Relaxed structures from a DFT study of C at the coincidence interface of Ir(111) with N-terminated TiN(111)

They can include metastable forms and reference structures, such as a clean host or a free molecule. Learned potentials proposed many of the starting structures, and made any amorphous part.

A periodic cell (CIr93N52Ti39), relaxed in r2SCAN with the first 42 atoms held:
185
Lattice="10.8748 0 0 -5.4374 9.4178 0 0.0246 1.0838 21.7513" pbc="T T T"
Ti 7.55 0.943 17.796
Ti -0.409 1.743 17.827
Ti 2.505 2.425 17.762
Ti 5.468 3.04 17.786
Ti 0.479 4.67 17.812
Ti 3.389 5.272 17.8
Ti 1.255 7.512 17.805
Ti 4.16 8.182 17.803
Ti -3.866 8.955 17.81
Ti -0.899 9.644 17.826
Ti 8.428 3.881 17.874
Ti 6.262 5.952 17.871
Ti -1.74 6.808 17.893
N 5.825 1.366 18.747
N 0.884 2.955 18.691
N 3.794 3.553 18.684
N -2.586 10.158 18.69
N 8.801 2.199 18.814
N 6.695 4.219 18.769
N -1.159 5.136 18.775
N 1.765 5.807 18.752
N 4.616 6.474 18.802
N -3.465 7.292 18.777
N -0.461 7.974 18.8
N 5.375 9.483 18.754
N 2.506 8.688 18.97
Ir 9.23 3.09 20.644
Ir 5.172 5.687 20.643
Ir -1.414 7.909 20.645
Ir 1.109 3.146 20.675
Ir 3.842 3.274 20.67
Ir 6.533 3.368 20.664
Ir -0.319 5.431 20.665
Ir 2.393 5.567 20.666
Ir 1.184 7.924 20.712
Ir 3.858 7.929 20.713
Ir 6.763 7.881 20.669
Ir 2.51 10.25 20.707
Ir 5.287 10.157 20.667
Ir -2.848 10.258 20.674
Ir -0.138 10.369 20.663
Ir 7.953 5.562 20.823
Ir -0.231 1.308 1.111
Ir 2.49 1.339 1.098
Ir 7.889 1.317 1.104
Ir 5.185 1.367 1.104
Ir -1.601 3.644 1.147
Ir 1.108 3.659 1.107
Ir 3.825 3.704 1.11
Ir 6.526 3.719 1.143
Ir -0.198 6.023 1.106
Ir 2.483 6.027 1.132
Ir -2.891 6.066 1.146
Ir 5.221 6.075 1.102
Ir -4.261 8.399 1.11
Ir -1.559 8.412 1.115
Ir 1.123 8.404 1.13
Ir 3.864 8.392 1.131
Ir 3.833 0.547 3.327
Ir 6.564 0.541 3.308
Ir 9.283 0.542 3.32
Ir 1.125 0.556 3.327
Ir -0.239 2.901 3.328
Ir 2.476 2.907 3.334
Ir 5.209 2.895 3.333
Ir 7.926 2.891 3.33
Ir 1.127 5.261 3.318
Ir 3.857 5.272 3.323
Ir 6.582 5.256 3.325
Ir 2.491 7.614 3.316
Ir 5.221 7.618 3.309
Ir -1.586 5.249 3.363
Ir -2.948 7.614 3.355
Ir -0.227 7.613 3.355
Ir 3.842 2.112 5.529
Ir 6.557 2.096 5.533
Ir 2.496 4.492 5.525
Ir 5.223 4.471 5.506
Ir 3.851 6.831 5.538
Ir 6.573 6.825 5.542
Ir -0.248 9.18 5.549
Ir 1.136 2.126 5.566
Ir 9.293 2.108 5.559
Ir -0.205 4.47 5.565
Ir 7.947 4.458 5.558
Ir -1.591 6.819 5.568
Ir 1.131 6.833 5.557
Ir -2.961 9.19 5.573
Ir 2.485 9.179 5.554
Ir 5.203 9.184 5.552
Ir 5.157 1.324 7.747
Ir 6.621 3.631 7.683
Ir 3.93 3.718 7.703
Ir 5.228 6.026 7.704
Ir -0.237 1.342 7.777
Ir 7.915 1.305 7.772
Ir 2.463 1.368 7.785
Ir -1.538 3.669 7.796
Ir 1.214 3.743 7.783
Ir -2.941 5.99 7.785
Ir -0.21 6.067 7.792
Ir 2.518 6.096 7.754
Ir -4.338 8.368 7.786
Ir -1.639 8.403 7.792
Ir 1.109 8.433 7.778
Ir 3.861 8.406 7.767
C 4.657 4.02 9.512
Ir 6.373 0.724 9.931
Ir 8.158 2.705 9.945
Ir 0.017 2.912 9.932
Ir 6.341 4.868 9.916
Ir -1.529 5.207 9.937
Ir 1.264 5.407 9.924
Ir 5.079 7.327 9.939
Ir -3.054 7.502 9.938
Ir -0.292 7.696 9.941
Ir 2.488 7.894 9.94
Ir 3.586 0.59 9.965
Ir -4.654 9.784 9.966
Ir 3.011 3.297 10.101
N 5.909 1.409 11.774
N 8.749 2.164 11.777
N 0.797 2.88 11.799
N 4.63 6.575 11.773
N 2.558 8.681 11.767
N 5.435 9.465 11.771
N 2.978 0.687 11.865
N 3.749 3.631 11.908
N 6.651 4.397 11.858
N -1.291 5.084 11.903
N 1.65 5.763 11.858
N -3.32 7.276 11.896
N -0.384 7.931 11.907
Ti 4.246 1.907 12.678
Ti 7.1 2.684 12.724
Ti 2.056 4.071 12.748
Ti 4.989 4.9 12.739
Ti 2.929 7.005 12.727
Ti 1.269 1.188 12.75
Ti -0.875 3.355 12.766
Ti 7.918 5.585 12.782
Ti 0.001 6.237 12.8
Ti 5.858 7.777 12.771
Ti -2.032 8.439 12.808
Ti 0.9 9.16 12.774
Ti 3.772 9.915 12.801
N 7.531 0.959 14.082
N -0.428 1.703 14.083
N 2.495 2.411 14.1
N 5.445 3.12 14.094
N 8.355 3.864 14.115
N 0.406 4.59 14.123
N 3.359 5.326 14.098
N 6.275 6.047 14.122
N 1.27 7.483 14.112
N 4.19 8.215 14.082
N -3.768 8.941 14.117
N -0.826 9.655 14.107
N -1.676 6.761 14.154
Ti 5.868 1.403 15.275
Ti 8.749 2.159 15.302
Ti 0.801 2.905 15.271
Ti 3.783 3.62 15.259
Ti 6.691 4.33 15.311
Ti -1.267 5.08 15.332
Ti 1.717 5.812 15.296
Ti 4.61 6.553 15.298
Ti -3.366 7.256 15.329
Ti -0.391 7.95 15.332
Ti 2.529 8.685 15.299
Ti 5.403 9.449 15.294
Ti -2.515 10.144 15.273
N 4.182 1.919 16.442
N 2.108 4.11 16.445
N 1.242 1.216 16.455
N 7.115 2.638 16.492
N -0.842 3.388 16.488
N 5.024 4.82 16.472
N 7.94 5.552 16.53
N 0.015 6.289 16.502
N 2.932 7.008 16.507
N 5.835 7.734 16.498
N -2.097 8.45 16.489
N 0.845 9.168 16.507
N 3.756 9.9 16.511

A periodic cell (CIr93N52Ti39), relaxed in r2SCAN with the first 42 atoms held:
185
Lattice="10.8748 0 0 -5.4374 9.4178 0 0.0246 1.0838 21.7513" pbc="T T T"
Ti 7.55 0.943 17.796
Ti -0.409 1.743 17.827
Ti 2.505 2.425 17.762
Ti 5.468 3.04 17.786
Ti 0.479 4.67 17.812
Ti 3.389 5.272 17.8
Ti 1.255 7.512 17.805
Ti 4.16 8.182 17.803
Ti -3.866 8.955 17.81
Ti -0.899 9.644 17.826
Ti 8.428 3.881 17.874
Ti 6.262 5.952 17.871
Ti -1.74 6.808 17.893
N 5.825 1.366 18.747
N 0.884 2.955 18.691
N 3.794 3.553 18.684
N -2.586 10.158 18.69
N 8.801 2.199 18.814
N 6.695 4.219 18.769
N -1.159 5.136 18.775
N 1.765 5.807 18.752
N 4.616 6.474 18.802
N -3.465 7.292 18.777
N -0.461 7.974 18.8
N 5.375 9.483 18.754
N 2.506 8.688 18.97
Ir 9.23 3.09 20.644
Ir 5.172 5.687 20.643
Ir -1.414 7.909 20.645
Ir 1.109 3.146 20.675
Ir 3.842 3.274 20.67
Ir 6.533 3.368 20.664
Ir -0.319 5.431 20.665
Ir 2.393 5.567 20.666
Ir 1.184 7.924 20.712
Ir 3.858 7.929 20.713
Ir 6.763 7.881 20.669
Ir 2.51 10.25 20.707
Ir 5.287 10.157 20.667
Ir -2.848 10.258 20.674
Ir -0.138 10.369 20.663
Ir 7.953 5.562 20.823
Ir -0.225 1.311 1.111
Ir 2.498 1.343 1.1
Ir 7.896 1.322 1.103
Ir 5.192 1.371 1.106
Ir -1.595 3.647 1.138
Ir 1.116 3.664 1.109
Ir 3.831 3.709 1.109
Ir 6.531 3.722 1.146
Ir -0.193 6.03 1.108
Ir 2.492 6.032 1.137
Ir -2.886 6.069 1.145
Ir 5.226 6.079 1.101
Ir -4.255 8.402 1.108
Ir -1.551 8.417 1.114
Ir 1.131 8.409 1.135
Ir 3.873 8.396 1.132
Ir 1.135 0.562 3.322
Ir 3.847 0.564 3.341
Ir 6.577 0.554 3.316
Ir 9.294 0.551 3.32
Ir -0.227 2.911 3.325
Ir 2.491 2.917 3.329
Ir 5.229 2.909 3.329
Ir 7.936 2.906 3.327
Ir 1.149 5.268 3.329
Ir 3.872 5.279 3.333
Ir 6.589 5.269 3.327
Ir -2.935 7.62 3.346
Ir -0.206 7.627 3.349
Ir 2.51 7.621 3.324
Ir 5.231 7.625 3.316
Ir -1.577 5.262 3.355
Ir 3.875 2.14 5.525
Ir 6.571 2.126 5.549
Ir 9.288 2.131 5.534
Ir -0.203 4.489 5.543
Ir 2.515 4.496 5.542
Ir 5.233 4.471 5.537
Ir -1.569 6.845 5.546
Ir 6.588 6.829 5.544
Ir 1.152 2.142 5.554
Ir 7.952 4.479 5.562
Ir 1.155 6.847 5.558
Ir 3.878 6.837 5.562
Ir -2.947 9.199 5.56
Ir -0.225 9.196 5.556
Ir 2.502 9.194 5.557
Ir 5.214 9.196 5.554
Ir -0.251 1.366 7.725
Ir 2.482 1.376 7.715
Ir 3.909 3.724 7.729
Ir 5.252 5.971 7.748
Ir 7.93 1.323 7.765
Ir 5.203 1.364 7.773
Ir -1.55 3.682 7.76
Ir 6.593 3.651 7.788
Ir 1.193 3.782 7.76
Ir -2.918 6.032 7.766
Ir -0.196 6.088 7.771
Ir 2.554 6.095 7.782
Ir -4.345 8.391 7.785
Ir -1.612 8.402 7.771
Ir 1.134 8.442 7.781
Ir 3.881 8.411 7.785
C 1.983 1.401 9.657
Ir 6.47 0.698 9.939
Ir 8.173 2.716 9.946
Ir -0.033 2.968 9.948
Ir 6.713 5.064 9.931
Ir -1.491 5.222 9.937
Ir 1.231 5.429 9.929
Ir -3.045 7.537 9.937
Ir -0.278 7.703 9.938
Ir 2.504 7.858 9.942
Ir 3.724 0.566 9.974
Ir 2.734 3.193 9.966
Ir 5.035 7.206 9.966
Ir -5.008 9.738 9.993
N 3.716 3.601 11.697
N 5.906 1.392 11.759
N 8.735 2.162 11.798
N 0.74 2.877 11.836
N 6.647 4.398 11.804
N 4.604 6.538 11.782
N 2.547 8.665 11.778
N 2.988 0.659 11.89
N -1.309 5.081 11.918
N 1.636 5.75 11.854
N -3.329 7.267 11.895
N -0.386 7.917 11.911
N 5.385 9.437 11.869
Ti 4.235 1.912 12.644
Ti 7.075 2.689 12.709
Ti 2.054 4.048 12.716
Ti 4.937 4.834 12.669
Ti 1.257 1.183 12.753
Ti -0.906 3.357 12.798
Ti 7.893 5.575 12.811
Ti -0.011 6.222 12.808
Ti 2.905 6.984 12.753
Ti 5.842 7.746 12.781
Ti -2.043 8.425 12.806
Ti 0.88 9.15 12.777
Ti 3.726 9.908 12.833
N 7.514 0.951 14.092
N -0.441 1.695 14.102
N 2.493 2.405 14.069
N 5.424 3.121 14.054
N 8.337 3.857 14.12
N 0.401 4.584 14.126
N 3.349 5.297 14.067
N 6.258 6.033 14.116
N 1.261 7.473 14.118
N 4.173 8.198 14.098
N -3.779 8.928 14.122
N -0.827 9.644 14.108
N -1.688 6.752 14.159
Ti 3.774 3.613 15.233
Ti 5.859 1.397 15.27
Ti 8.735 2.157 15.31
Ti 0.794 2.9 15.271
Ti 6.676 4.33 15.3
Ti -1.272 5.079 15.34
Ti 1.708 5.795 15.294
Ti 4.61 6.532 15.294
Ti -3.368 7.252 15.335
Ti -0.395 7.943 15.332
Ti 2.519 8.669 15.31
Ti 5.394 9.439 15.302
Ti -2.514 10.139 15.265
N 4.176 1.915 16.437
N 2.104 4.102 16.442
N 1.239 1.212 16.453
N 7.103 2.634 16.491
N -0.847 3.382 16.489
N 5.016 4.811 16.467
N 7.933 5.548 16.53
N 0.012 6.284 16.503
N 2.929 6.998 16.506
N 5.829 7.726 16.498
N -2.102 8.447 16.488
N 0.837 9.166 16.508
N 3.75 9.896 16.514

A periodic cell (CIr93N52Ti39), relaxed in r2SCAN with the first 42 atoms held:
185
Lattice="10.8748 0 0 -5.4374 9.4178 0 0.0246 1.0838 21.7513" pbc="T T T"
Ti 7.55 0.943 17.796
Ti -0.409 1.743 17.827
Ti 2.505 2.425 17.762
Ti 5.468 3.04 17.786
Ti 0.479 4.67 17.812
Ti 3.389 5.272 17.8
Ti 1.255 7.512 17.805
Ti 4.16 8.182 17.803
Ti -3.866 8.955 17.81
Ti -0.899 9.644 17.826
Ti 8.428 3.881 17.874
Ti 6.262 5.952 17.871
Ti -1.74 6.808 17.893
N 5.825 1.366 18.747
N 0.884 2.955 18.691
N 3.794 3.553 18.684
N -2.586 10.158 18.69
N 8.801 2.199 18.814
N 6.695 4.219 18.769
N -1.159 5.136 18.775
N 1.765 5.807 18.752
N 4.616 6.474 18.802
N -3.465 7.292 18.777
N -0.461 7.974 18.8
N 5.375 9.483 18.754
N 2.506 8.688 18.97
Ir 9.23 3.09 20.644
Ir 5.172 5.687 20.643
Ir -1.414 7.909 20.645
Ir 1.109 3.146 20.675
Ir 3.842 3.274 20.67
Ir 6.533 3.368 20.664
Ir -0.319 5.431 20.665
Ir 2.393 5.567 20.666
Ir 1.184 7.924 20.712
Ir 3.858 7.929 20.713
Ir 6.763 7.881 20.669
Ir 2.51 10.25 20.707
Ir 5.287 10.157 20.667
Ir -2.848 10.258 20.674
Ir -0.138 10.369 20.663
Ir 7.953 5.562 20.823
Ir -0.232 1.308 1.111
Ir 2.49 1.341 1.102
Ir 7.889 1.317 1.105
Ir 5.185 1.37 1.109
Ir -1.601 3.642 1.146
Ir 1.108 3.66 1.112
Ir 3.823 3.704 1.116
Ir 6.522 3.719 1.146
Ir -0.199 6.024 1.111
Ir 2.485 6.028 1.14
Ir 5.216 6.075 1.104
Ir -4.263 8.401 1.11
Ir -1.562 8.415 1.118
Ir 1.122 8.408 1.131
Ir 3.862 8.393 1.133
Ir -2.898 6.064 1.152
Ir 9.284 0.544 3.325
Ir 1.125 0.558 3.332
Ir 3.834 0.557 3.341
Ir 6.565 0.551 3.321
Ir -0.241 2.902 3.334
Ir 2.476 2.908 3.341
Ir 5.208 2.9 3.346
Ir 7.923 2.896 3.334
Ir 1.132 5.26 3.33
Ir 3.854 5.273 3.338
Ir 6.577 5.258 3.333
Ir -2.946 7.616 3.345
Ir -0.219 7.621 3.348
Ir 2.495 7.618 3.326
Ir 5.219 7.619 3.315
Ir -1.587 5.254 3.352
Ir 5.213 4.469 5.526
Ir -1.581 6.832 5.547
Ir 6.582 6.821 5.543
Ir 1.131 2.124 5.569
Ir 3.84 2.122 5.559
Ir 6.551 2.111 5.553
Ir 9.286 2.112 5.561
Ir -0.213 4.472 5.559
Ir 2.498 4.486 5.551
Ir 7.944 4.477 5.556
Ir 1.133 6.836 5.552
Ir 3.856 6.825 5.561
Ir -2.963 9.191 5.566
Ir -0.249 9.185 5.554
Ir 2.482 9.184 5.556
Ir 5.202 9.186 5.554
Ir 6.646 3.591 7.741
Ir 5.195 6.053 7.745
Ir -0.257 1.332 7.772
Ir 5.145 1.313 7.771
Ir 7.916 1.292 7.796
Ir 2.432 1.364 7.818
Ir -1.564 3.669 7.78
Ir 1.187 3.743 7.796
Ir 3.837 3.667 7.821
Ir -2.906 6.025 7.764
Ir -0.21 6.068 7.778
Ir 2.495 6.104 7.77
Ir -4.354 8.366 7.785
Ir -1.643 8.409 7.785
Ir 1.107 8.433 7.777
Ir 3.842 8.418 7.776
C 5.236 4.395 8.935
Ir 6.375 0.704 9.942
Ir -0.033 2.936 9.948
Ir -1.497 5.217 9.941
Ir 1.244 5.415 9.931
Ir -3.038 7.516 9.948
Ir -0.285 7.701 9.943
Ir 2.487 7.881 9.943
Ir 3.614 0.555 9.977
Ir 8.181 2.692 9.959
Ir 2.629 3.067 9.999
Ir 6.677 5.084 9.988
Ir 5.093 7.417 9.965
Ir -4.615 9.818 9.965
N 3.714 3.606 11.68
N 5.918 1.41 11.765
N 8.756 2.162 11.795
N 0.783 2.869 11.801
N 1.654 5.76 11.849
N 4.62 6.583 11.751
N 2.558 8.681 11.771
N 5.445 9.465 11.77
N 2.984 0.67 11.872
N 6.668 4.385 11.856
N -1.289 5.084 11.917
N -3.316 7.292 11.913
N -0.375 7.925 11.909
Ti 4.243 1.932 12.622
Ti 4.945 4.861 12.621
Ti 7.102 2.681 12.738
Ti 2.075 4.052 12.698
Ti 2.928 7.001 12.732
Ti 1.282 1.17 12.771
Ti -0.875 3.358 12.791
Ti 7.913 5.587 12.795
Ti 0.007 6.229 12.806
Ti 5.851 7.77 12.784
Ti -2.02 8.432 12.818
Ti 0.901 9.159 12.78
Ti 3.779 9.914 12.799
N 7.533 0.955 14.085
N -0.424 1.698 14.089
N 2.508 2.419 14.066
N 5.43 3.124 14.054
N 8.359 3.862 14.12
N 0.414 4.587 14.119
N 3.368 5.304 14.054
N 6.271 6.044 14.112
N 1.274 7.479 14.113
N 4.191 8.211 14.081
N -3.767 8.939 14.123
N -0.82 9.654 14.107
N -1.673 6.758 14.159
Ti 3.785 3.618 15.223
Ti 5.864 1.4 15.27
Ti 8.747 2.156 15.307
Ti 0.805 2.909 15.27
Ti 6.685 4.338 15.296
Ti -1.269 5.079 15.334
Ti 1.716 5.802 15.288
Ti 4.62 6.538 15.284
Ti -3.362 7.262 15.329
Ti -0.384 7.948 15.333
Ti 2.534 8.678 15.298
Ti 5.405 9.449 15.297
Ti -2.503 10.144 15.268
N 4.185 1.92 16.435
N 2.112 4.107 16.438
N 1.246 1.216 16.452
N 7.11 2.637 16.487
N -0.839 3.386 16.488
N 5.023 4.818 16.462
N 7.938 5.551 16.528
N 0.021 6.286 16.5
N 2.936 7.001 16.501
N 5.835 7.729 16.495
N -2.096 8.45 16.489
N 0.846 9.168 16.505
N 3.757 9.898 16.513

A periodic cell (CIr93N52Ti39), relaxed in r2SCAN with the first 42 atoms held:
185
Lattice="10.8748 0 0 -5.4374 9.4178 0 0.0246 1.0838 21.7513" pbc="T T T"
Ti 7.55 0.943 17.796
Ti -0.409 1.743 17.827
Ti 2.505 2.425 17.762
Ti 5.468 3.04 17.786
Ti 0.479 4.67 17.812
Ti 3.389 5.272 17.8
Ti 1.255 7.512 17.805
Ti 4.16 8.182 17.803
Ti -3.866 8.955 17.81
Ti -0.899 9.644 17.826
Ti 8.428 3.881 17.874
Ti 6.262 5.952 17.871
Ti -1.74 6.808 17.893
N 5.825 1.366 18.747
N 0.884 2.955 18.691
N 3.794 3.553 18.684
N -2.586 10.158 18.69
N 8.801 2.199 18.814
N 6.695 4.219 18.769
N -1.159 5.136 18.775
N 1.765 5.807 18.752
N 4.616 6.474 18.802
N -3.465 7.292 18.777
N -0.461 7.974 18.8
N 5.375 9.483 18.754
N 2.506 8.688 18.97
Ir 9.23 3.09 20.644
Ir 5.172 5.687 20.643
Ir -1.414 7.909 20.645
Ir 1.109 3.146 20.675
Ir 3.842 3.274 20.67
Ir 6.533 3.368 20.664
Ir -0.319 5.431 20.665
Ir 2.393 5.567 20.666
Ir 1.184 7.924 20.712
Ir 3.858 7.929 20.713
Ir 6.763 7.881 20.669
Ir 2.51 10.25 20.707
Ir 5.287 10.157 20.667
Ir -2.848 10.258 20.674
Ir -0.138 10.369 20.663
Ir 7.953 5.562 20.823
Ir -0.222 1.311 1.107
Ir 2.504 1.344 1.099
Ir 7.9 1.323 1.101
Ir 5.199 1.374 1.107
Ir -1.593 3.644 1.139
Ir 1.12 3.665 1.106
Ir 3.839 3.712 1.107
Ir 6.534 3.726 1.141
Ir -0.188 6.032 1.108
Ir 2.497 6.034 1.135
Ir -2.882 6.07 1.146
Ir 5.231 6.081 1.1
Ir -4.248 8.405 1.106
Ir -1.544 8.419 1.112
Ir 1.136 8.412 1.135
Ir 3.876 8.397 1.132
Ir 6.587 0.549 3.321
Ir 1.145 0.568 3.32
Ir 3.855 0.566 3.342
Ir 9.303 0.55 3.317
Ir -0.22 2.914 3.316
Ir 2.504 2.927 3.316
Ir 5.232 2.905 3.34
Ir 7.943 2.901 3.333
Ir -1.567 5.26 3.345
Ir 1.158 5.27 3.326
Ir 3.883 5.281 3.331
Ir 6.599 5.268 3.323
Ir -2.924 7.62 3.339
Ir -0.196 7.626 3.348
Ir 2.521 7.62 3.325
Ir 5.242 7.626 3.313
Ir 1.17 2.149 5.524
Ir 3.876 2.148 5.539
Ir 6.586 2.124 5.547
Ir 9.307 2.129 5.532
Ir -0.187 4.495 5.54
Ir 2.53 4.51 5.538
Ir 5.246 4.476 5.532
Ir -1.555 6.84 5.544
Ir 6.611 6.826 5.541
Ir -2.928 9.199 5.542
Ir 5.234 9.2 5.55
Ir 7.966 4.475 5.553
Ir 1.172 6.849 5.559
Ir 3.897 6.844 5.572
Ir -0.213 9.2 5.555
Ir 2.516 9.191 5.559
Ir -0.199 1.447 7.692
Ir 2.522 1.442 7.715
Ir 3.921 3.728 7.743
Ir 5.291 5.985 7.747
Ir -1.571 8.411 7.74
Ir -4.29 8.454 7.747
Ir 7.94 1.332 7.759
Ir 5.202 1.381 7.789
Ir -1.535 3.688 7.758
Ir 6.607 3.651 7.773
Ir 1.228 3.777 7.777
Ir -2.891 6.006 7.757
Ir -0.18 6.085 7.771
Ir 2.572 6.12 7.784
Ir 3.909 8.436 7.81
Ir 1.142 8.457 7.783
C -3.683 9.309 9.537
Ir 3.558 0.59 9.935
Ir 6.442 0.716 9.935
Ir 0.039 2.907 9.926
Ir 2.788 3.164 9.92
Ir 6.73 5.013 9.932
Ir -1.465 5.192 9.937
Ir 1.236 5.411 9.933
Ir -0.277 7.705 9.926
Ir 5.37 9.623 9.943
Ir 8.21 2.688 9.955
Ir 4.936 7.062 10.003
Ir -3.09 7.44 9.964
Ir 2.472 7.876 9.959
N 5.873 1.383 11.747
N 3.705 3.592 11.683
N 8.725 2.151 11.813
N 0.753 2.834 11.809
N 6.634 4.385 11.812
N 4.57 6.496 11.831
N 2.527 8.657 11.799
N 2.914 0.686 11.865
N -1.314 5.069 11.916
N 1.621 5.745 11.854
N -3.357 7.24 11.918
N -0.407 7.913 11.897
N 5.377 9.446 11.903
Ti 4.205 1.897 12.63
Ti 7.057 2.674 12.7
Ti 2.038 4.032 12.686
Ti 4.92 4.796 12.698
Ti 1.237 1.176 12.805
Ti -0.904 3.345 12.783
Ti 7.884 5.554 12.829
Ti -0.03 6.223 12.813
Ti 2.879 6.972 12.774
Ti 5.81 7.727 12.775
Ti -2.068 8.426 12.773
Ti 0.856 9.144 12.787
Ti 3.705 9.898 12.847
N 7.497 0.945 14.095
N -0.454 1.694 14.112
N 2.485 2.404 14.071
N 5.408 3.109 14.051
N 8.33 3.848 14.118
N 0.392 4.572 14.12
N 3.333 5.284 14.077
N 6.248 6.023 14.128
N 1.244 7.467 14.119
N 4.16 8.19 14.113
N -3.792 8.919 14.124
N -0.854 9.642 14.095
N -1.698 6.749 14.152
Ti 3.752 3.6 15.233
Ti 5.847 1.396 15.268
Ti 8.727 2.153 15.308
Ti 0.781 2.9 15.278
Ti 6.668 4.324 15.307
Ti -1.281 5.073 15.339
Ti 1.696 5.787 15.293
Ti 4.604 6.524 15.302
Ti -3.376 7.251 15.33
Ti -0.411 7.937 15.327
Ti 2.501 8.663 15.317
Ti 5.381 9.431 15.313
Ti -2.52 10.127 15.268
N 4.168 1.91 16.439
N 2.096 4.098 16.444
N 1.232 1.208 16.454
N 7.093 2.629 16.491
N -0.854 3.381 16.491
N 5.011 4.808 16.468
N 7.928 5.541 16.529
N 0.003 6.281 16.502
N 2.921 6.993 16.507
N 5.823 7.722 16.502
N -2.109 8.444 16.489
N 0.828 9.163 16.508
N 3.742 9.892 16.517

A periodic cell (CIr93N52Ti39), relaxed in r2SCAN with the first 42 atoms held:
185
Lattice="10.8748 0 0 -5.4374 9.4178 0 0.0246 1.0838 21.7513" pbc="T T T"
Ti 7.55 0.943 17.796
Ti -0.409 1.743 17.827
Ti 2.505 2.425 17.762
Ti 5.468 3.04 17.786
Ti 0.479 4.67 17.812
Ti 3.389 5.272 17.8
Ti 1.255 7.512 17.805
Ti 4.16 8.182 17.803
Ti -3.866 8.955 17.81
Ti -0.899 9.644 17.826
Ti 8.428 3.881 17.874
Ti 6.262 5.952 17.871
Ti -1.74 6.808 17.893
N 5.825 1.366 18.747
N 0.884 2.955 18.691
N 3.794 3.553 18.684
N -2.586 10.158 18.69
N 8.801 2.199 18.814
N 6.695 4.219 18.769
N -1.159 5.136 18.775
N 1.765 5.807 18.752
N 4.616 6.474 18.802
N -3.465 7.292 18.777
N -0.461 7.974 18.8
N 5.375 9.483 18.754
N 2.506 8.688 18.97
Ir 9.23 3.09 20.644
Ir 5.172 5.687 20.643
Ir -1.414 7.909 20.645
Ir 1.109 3.146 20.675
Ir 3.842 3.274 20.67
Ir 6.533 3.368 20.664
Ir -0.319 5.431 20.665
Ir 2.393 5.567 20.666
Ir 1.184 7.924 20.712
Ir 3.858 7.929 20.713
Ir 6.763 7.881 20.669
Ir 2.51 10.25 20.707
Ir 5.287 10.157 20.667
Ir -2.848 10.258 20.674
Ir -0.138 10.369 20.663
Ir 7.953 5.562 20.823
Ir -0.241 1.314 1.112
Ir 2.482 1.346 1.1
Ir 7.881 1.325 1.104
Ir 5.176 1.376 1.107
Ir -1.609 3.648 1.146
Ir 1.098 3.665 1.109
Ir 3.814 3.712 1.109
Ir 6.515 3.724 1.145
Ir -0.21 6.031 1.104
Ir 2.471 6.036 1.13
Ir -2.904 6.071 1.15
Ir 5.207 6.081 1.104
Ir -4.27 8.405 1.108
Ir -1.567 8.418 1.111
Ir 1.113 8.413 1.131
Ir 3.857 8.399 1.129
Ir 1.11 0.568 3.326
Ir 3.819 0.568 3.338
Ir 6.547 0.561 3.312
Ir 9.267 0.554 3.321
Ir -0.259 2.907 3.335
Ir 2.459 2.917 3.332
Ir 5.19 2.916 3.338
Ir 7.907 2.906 3.333
Ir 1.112 5.268 3.331
Ir 3.835 5.288 3.32
Ir 6.565 5.269 3.323
Ir -2.962 7.624 3.349
Ir -0.236 7.632 3.347
Ir 2.477 7.624 3.312
Ir 5.203 7.629 3.313
Ir -1.601 5.264 3.35
Ir 3.81 2.144 5.548
Ir 6.523 2.136 5.543
Ir 2.479 4.509 5.523
Ir 5.182 4.498 5.522
Ir -1.605 6.844 5.549
Ir 1.112 6.848 5.549
Ir 3.831 6.85 5.549
Ir 6.552 6.841 5.541
Ir -0.268 9.203 5.548
Ir 2.458 9.197 5.541
Ir 1.11 2.14 5.568
Ir 9.254 2.121 5.571
Ir -0.243 4.479 5.562
Ir 7.919 4.485 5.554
Ir -2.983 9.206 5.56
Ir 5.179 9.199 5.55
Ir 3.857 3.726 7.719
Ir 6.501 3.72 7.702
Ir 7.867 1.323 7.756
Ir -0.273 1.351 7.776
Ir 2.416 1.392 7.813
Ir 5.121 1.365 7.753
Ir -1.596 3.673 7.776
Ir 1.169 3.767 7.769
Ir -2.961 6.037 7.758
Ir 5.171 6.018 7.761
Ir -0.242 6.075 7.774
Ir 2.496 6.11 7.768
Ir -4.371 8.397 7.765
Ir -1.659 8.426 7.772
Ir 1.078 8.438 7.763
Ir 3.823 8.436 7.764
Ir 7.607 2.828 9.822
Ir 6.304 0.666 9.933
Ir 2.833 3.177 9.908
Ir -1.528 5.233 9.937
Ir 6.589 5.184 9.915
Ir 1.216 5.42 9.927
Ir 5.056 7.397 9.943
Ir -3.055 7.546 9.93
Ir -0.307 7.693 9.928
Ir 2.471 7.893 9.934
Ir 3.587 0.58 9.967
Ir 0.125 2.908 9.993
Ir -4.637 9.781 9.964
C 9.276 2.432 10.666
N 3.754 3.6 11.662
N 6.716 4.296 11.731
N 4.644 6.56 11.742
N 5.959 1.41 11.775
N 1.665 5.742 11.839
N 2.592 8.67 11.779
N 5.449 9.452 11.788
N 2.994 0.665 11.871
N 8.854 2.118 11.858
N 0.806 2.864 11.892
N -1.273 5.039 11.908
N -3.297 7.267 11.892
N -0.366 7.914 11.905
Ti 4.263 1.908 12.619
Ti 5.001 4.827 12.608
Ti 2.123 4.053 12.71
Ti 2.949 6.966 12.714
Ti 1.299 1.161 12.766
Ti 7.932 5.556 12.768
Ti 0.016 6.226 12.795
Ti 5.876 7.738 12.776
Ti -2.013 8.417 12.819
Ti 0.919 9.149 12.759
Ti 7.077 2.682 12.857
Ti -0.788 3.41 12.942
Ti 3.814 9.815 12.889
N 5.442 3.121 14.037
N 3.386 5.293 14.043
N 7.557 0.943 14.09
N -0.398 1.671 14.138
N 2.532 2.403 14.077
N 8.373 3.852 14.127
N 0.439 4.585 14.132
N 6.294 6.015 14.085
N -1.665 6.743 14.146
N 1.284 7.466 14.11
N 4.215 8.176 14.088
N -3.75 8.923 14.122
N -0.803 9.644 14.101
Ti 3.833 3.606 15.213
Ti 5.884 1.378 15.279
Ti 8.766 2.144 15.334
Ti 0.835 2.891 15.296
Ti 6.715 4.337 15.301
Ti -1.273 5.071 15.341
Ti 1.716 5.774 15.283
Ti 4.626 6.528 15.271
Ti -3.348 7.245 15.321
Ti -0.374 7.938 15.326
Ti 2.536 8.664 15.298
Ti 5.433 9.438 15.314
Ti -2.484 10.133 15.268
N 4.195 1.911 16.437
N 2.128 4.103 16.443
N 1.264 1.204 16.461
N 7.119 2.631 16.493
N -0.828 3.38 16.498
N 5.032 4.811 16.465
N 7.945 5.552 16.537
N 0.032 6.283 16.499
N 2.944 6.99 16.499
N 5.845 7.716 16.494
N -2.085 8.44 16.485
N 0.851 9.156 16.508
N 3.763 9.887 16.518
